Relaxed structures: P6/mmm MgB2(10-10) on I4/mcm Co2B(110)

4 cells of MgB2(10-10) on 3 of Co2B(110), with [0001] along [1-10]; the film is strained by +3.8% and −0.5% in the plane and −0.5% along its normal. The learned potential PET-MAD placed the film on the substrate, for up to three pairs of terminations. DFT then relaxed up to 6 Å on each side of the interface, with the rest of the substrate held and the rest of the film rigid, and the same atoms of each slab alone.

The interface (64 B, 48 Co and 20 Mg atoms), relaxed in r2SCAN+rVV10:
132
Lattice="-5.9308 3.6217 0 -0.3521 -7.2435 0 0 0 40.32" pbc="T T F"
Co -0.729 -4.527 7.264
Co -2.588 -0.905 7.264
Co -4.448 2.716 7.264
B -2.765 -4.527 7.83
B -5.73 -2.716 7.83
B -1.659 -2.716 7.83
B -4.624 -0.905 7.83
B -0.553 -0.905 7.83
B -3.518 0.905 7.83
Co -3.694 -2.716 8.397
Co -5.554 0.905 8.397
Co -1.483 0.905 8.397
Co -1.728 -3.917 9.568
Co -5.661 -1.515 9.568
Co -1.589 -1.516 9.568
Co -3.588 -0.295 9.568
Co -3.449 2.106 9.568
Co -5.447 3.326 9.568
Co -3.694 -2.716 10.738
Co -5.554 0.905 10.738
Co -1.483 0.905 10.738
B -2.765 -4.527 11.305
B -5.73 -2.716 11.305
B -1.659 -2.716 11.305
B -4.624 -0.905 11.305
B -0.553 -0.905 11.305
B -3.518 0.905 11.305
Co -0.729 -4.527 11.872
Co -2.588 -0.905 11.872
Co -4.448 2.716 11.872
Co -2.695 -3.326 13.042
Co -4.693 -2.106 13.042
Co -0.622 -2.106 13.042
Co -4.555 0.295 13.042
Co -0.484 0.295 13.042
Co -2.482 1.516 13.042
Co -0.729 -4.527 14.213
Co -2.588 -0.905 14.213
Co -4.448 2.716 14.213
B -2.765 -4.527 14.78
B -5.73 -2.716 14.78
B -1.659 -2.716 14.78
B -4.624 -0.905 14.78
B -0.553 -0.905 14.78
B -3.518 0.905 14.78
Co -3.696 -2.719 15.355
Co -5.552 0.909 15.355
Co -1.483 0.905 15.355
Co -1.732 -3.917 16.512
Co -5.659 -1.518 16.511
Co -1.586 -1.516 16.512
Co -3.589 -0.293 16.511
Co -3.446 2.105 16.518
Co -5.451 3.328 16.518
Co -3.689 -2.708 17.668
Co -5.559 0.896 17.667
Co -1.483 0.906 17.674
B -2.774 -4.517 18.241
B -5.718 -2.719 18.24
B -1.659 -2.717 18.222
B -4.624 -0.906 18.22
B -0.544 -0.915 18.241
B -3.531 0.908 18.24
Co -0.739 -4.543 18.847
Co -2.579 -0.89 18.847
Co -4.448 2.716 18.918
Co -2.646 -3.275 19.991
Co -0.67 -2.158 19.99
Co -4.672 -2.039 19.986
Co -4.576 0.226 19.987
Co -0.454 0.278 20.01
Co -2.513 1.534 20.01
B -1.009 -4.981 20.782
B -4.349 -3.778 20.766
B -2.311 -0.451 20.782
B -4.899 1.965 20.766
B -0.215 -3.682 21.606
B -3.105 -1.75 21.606
B -1.484 0.905 21.719
B -4.449 2.716 22.104
Mg -2.487 -4.059 22.571
Mg -5.442 -2.255 22.569
Mg -0.834 -1.374 22.57
Mg -3.809 0.444 22.57
B -3.158 -1.835 23.42
B -6.094 0.024 23.42
B -1.484 0.905 23.45
B -4.45 2.716 23.661
B -1.006 -4.978 24.329
B -2.315 -0.455 24.329
B -3.956 -3.139 24.402
B -5.296 1.328 24.402
Mg -1.661 -2.716 25.239
Mg -4.626 -0.905 25.238
Mg -0.021 0.013 25.267
Mg -2.948 1.798 25.267
B -1.007 -4.98 26.132
B -3.973 -3.169 26.132
B -2.314 -0.453 26.132
B -5.279 1.358 26.132
B -0.179 -3.621 27.017
B -3.144 -1.81 27.017
B -1.486 0.906 27.017
B -4.451 2.717 27.017
Mg -2.488 -4.073 27.896
Mg -5.453 -2.262 27.896
Mg -0.829 -1.356 27.896
Mg -3.795 0.454 27.896
B -0.179 -3.62 28.776
B -3.144 -1.81 28.776
B -1.486 0.907 28.776
B -4.451 2.718 28.776
B -1.007 -4.978 29.634
B -3.973 -3.167 29.634
B -2.314 -0.451 29.634
B -5.279 1.36 29.634
Mg -3.316 -5.43 30.481
Mg -6.282 -3.619 30.481
Mg -1.657 -2.714 30.481
Mg -4.623 -0.903 30.481
B -1.006 -4.978 31.428
B -3.971 -3.167 31.428
B -2.312 -0.45 31.428
B -5.278 1.361 31.428
B -1.833 -6.335 32.193
B -4.798 -4.524 32.193
B -3.139 -1.808 32.193
B -6.105 0.003 32.193
Mg -2.488 -4.074 33.107
Mg -5.454 -2.263 33.107
Mg -0.83 -1.358 33.107
Mg -3.795 0.453 33.107

The strained slab of P6/mmm MgB2(10-10) alone (40 B and 20 Mg atoms), relaxed in r2SCAN+rVV10:
60
Lattice="-5.9308 3.6217 0 -0.3521 -7.2435 0 0 0 25.6" pbc="T T F"
B -1.009 -4.981 6.813
B -3.975 -3.17 6.813
B -2.316 -0.453 6.812
B -5.281 1.357 6.813
B -0.18 -3.623 7.247
B -3.145 -1.812 7.247
B -1.487 0.905 7.247
B -4.452 2.716 7.247
Mg -2.492 -4.075 8.324
Mg -5.457 -2.264 8.324
Mg -0.833 -1.359 8.324
Mg -3.799 0.452 8.324
B -0.18 -3.622 9.151
B -3.145 -1.811 9.151
B -1.486 0.905 9.151
B -4.452 2.716 9.151
B -1.009 -4.98 10.011
B -3.975 -3.169 10.011
B -2.316 -0.453 10.011
B -5.281 1.358 10.011
Mg -1.663 -2.716 10.927
Mg -4.628 -0.905 10.927
Mg -0.004 0 10.927
Mg -2.97 1.811 10.927
B -1.01 -4.981 11.784
B -3.975 -3.17 11.784
B -2.316 -0.453 11.784
B -5.282 1.358 11.784
B -0.182 -3.621 12.67
B -3.147 -1.81 12.67
B -1.488 0.906 12.67
B -4.454 2.717 12.67
Mg -2.491 -4.073 13.548
Mg -5.456 -2.262 13.548
Mg -0.832 -1.357 13.548
Mg -3.797 0.454 13.548
B -0.181 -3.621 14.428
B -3.147 -1.81 14.428
B -1.488 0.906 14.428
B -4.454 2.717 14.428
B -1.01 -4.978 15.286
B -3.975 -3.167 15.286
B -2.317 -0.451 15.286
B -5.282 1.36 15.286
Mg -0.353 -7.241 16.134
Mg -3.319 -5.43 16.134
Mg -1.66 -2.714 16.134
Mg -4.625 -0.903 16.134
B -1.008 -4.978 17.081
B -3.974 -3.167 17.081
B -2.315 -0.451 17.081
B -5.28 1.36 17.081
B -1.836 -6.335 17.846
B -4.801 -4.524 17.846
B -0.177 -3.619 17.846
B -3.142 -1.808 17.846
Mg -2.491 -4.074 18.76
Mg -5.456 -2.263 18.76
Mg -0.832 -1.358 18.76
Mg -3.798 0.453 18.76

The interface (64 B, 48 Co and 20 Mg atoms), relaxed in r2SCAN+rVV10:
132
Lattice="-5.9308 3.6217 0 -0.3521 -7.2435 0 0 0 40.32" pbc="T T F"
Co -1.728 -3.917 7.219
Co -5.661 -1.515 7.219
Co -1.589 -1.516 7.219
Co -3.588 -0.295 7.219
Co -3.449 2.106 7.219
Co -5.447 3.326 7.219
Co -3.694 -2.716 8.39
Co -5.554 0.905 8.39
Co -1.483 0.905 8.39
B -2.765 -4.527 8.957
B -5.73 -2.716 8.957
B -1.659 -2.716 8.957
B -4.624 -0.905 8.957
B -0.553 -0.905 8.957
B -3.518 0.905 8.957
Co -0.729 -4.527 9.523
Co -2.588 -0.905 9.523
Co -4.448 2.716 9.523
Co -2.695 -3.326 10.694
Co -4.693 -2.106 10.694
Co -0.622 -2.106 10.694
Co -4.555 0.295 10.694
Co -0.484 0.295 10.694
Co -2.482 1.516 10.694
Co -0.729 -4.527 11.864
Co -2.588 -0.905 11.864
Co -4.448 2.716 11.864
B -2.765 -4.527 12.431
B -5.73 -2.716 12.431
B -1.659 -2.716 12.431
B -4.624 -0.905 12.431
B -0.553 -0.905 12.431
B -3.518 0.905 12.431
Co -3.694 -2.716 12.998
Co -5.554 0.905 12.998
Co -1.483 0.905 12.998
Co -1.728 -3.917 14.168
Co -5.661 -1.515 14.168
Co -1.589 -1.516 14.168
Co -3.588 -0.295 14.168
Co -3.449 2.106 14.168
Co -5.447 3.326 14.168
Co -3.694 -2.716 15.319
Co -5.551 0.91 15.339
Co -1.485 0.901 15.338
B -2.769 -4.553 15.893
B -5.751 -2.734 15.894
B -1.638 -2.7 15.894
B -4.619 -0.879 15.893
B -0.553 -0.906 15.924
B -3.518 0.905 15.925
Co -0.729 -4.528 16.487
Co -2.589 -0.906 16.485
Co -4.447 2.716 16.484
Co -2.696 -3.327 17.581
Co -4.692 -2.107 17.581
Co -0.827 -6.938 17.683
Co -2.827 -5.718 17.683
Co -0.63 -2.118 17.684
Co -4.562 0.284 17.685
Co -0.729 -4.528 18.84
Co -2.584 -0.899 18.791
Co -4.452 2.709 18.789
B -2.741 -4.449 19.335
B -1.719 -2.776 19.338
B -5.667 -2.66 19.336
B -4.648 -0.989 19.337
B -0.551 -0.905 19.315
B -3.516 0.907 19.315
Co -3.693 -2.719 19.941
Co -5.562 0.888 20.148
Co -1.821 -6.323 20.152
B -2.13 -3.678 20.882
B -5.257 -1.767 20.884
B -0.551 -0.91 21.01
B -3.516 0.899 21.009
B -2.944 -5.062 21.741
B -6.112 -3.126 21.74
B -1.273 -2.318 21.738
B -4.44 -0.384 21.738
Mg -3.692 -2.723 22.615
Mg -2.073 -0.072 22.645
Mg -4.959 1.87 22.644
Mg -0.727 -4.533 22.664
B -3.007 -4.984 23.531
B -6.016 -3.147 23.532
B -1.368 -2.298 23.531
B -4.376 -0.461 23.531
B -2.2 -3.633 24.388
B -5.183 -1.812 24.388
B -0.55 -0.912 24.378
B -3.516 0.899 24.379
Mg -1.558 -5.894 25.297
Mg -4.52 -4.081 25.281
Mg -2.863 -1.364 25.281
Mg -5.826 0.449 25.297
B -2.209 -3.629 26.162
B -5.174 -1.818 26.162
B -0.55 -0.912 26.162
B -3.515 0.899 26.162
B -3.039 -4.986 27.048
B -6.005 -3.175 27.048
B -1.381 -2.269 27.048
B -4.346 -0.458 27.048
Mg -0.724 -4.532 27.926
Mg -3.69 -2.721 27.926
Mg -2.031 -0.005 27.926
Mg -4.996 1.806 27.926
B -3.039 -4.985 28.807
B -6.005 -3.174 28.807
B -1.381 -2.269 28.807
B -4.346 -0.458 28.807
B -2.209 -3.626 29.665
B -5.174 -1.815 29.665
B -0.55 -0.91 29.665
B -3.516 0.901 29.665
Mg -1.553 -5.889 30.512
Mg -4.518 -4.078 30.512
Mg -2.859 -1.362 30.512
Mg -5.824 0.449 30.512
B -2.208 -3.626 31.459
B -5.173 -1.815 31.459
B -0.549 -0.91 31.459
B -3.514 0.901 31.459
B -3.035 -4.983 32.224
B -6 -3.172 32.224
B -1.376 -2.267 32.224
B -4.341 -0.456 32.224
Mg -0.725 -4.533 33.138
Mg -3.69 -2.722 33.138
Mg -2.031 -0.006 33.138
Mg -4.997 1.805 33.138
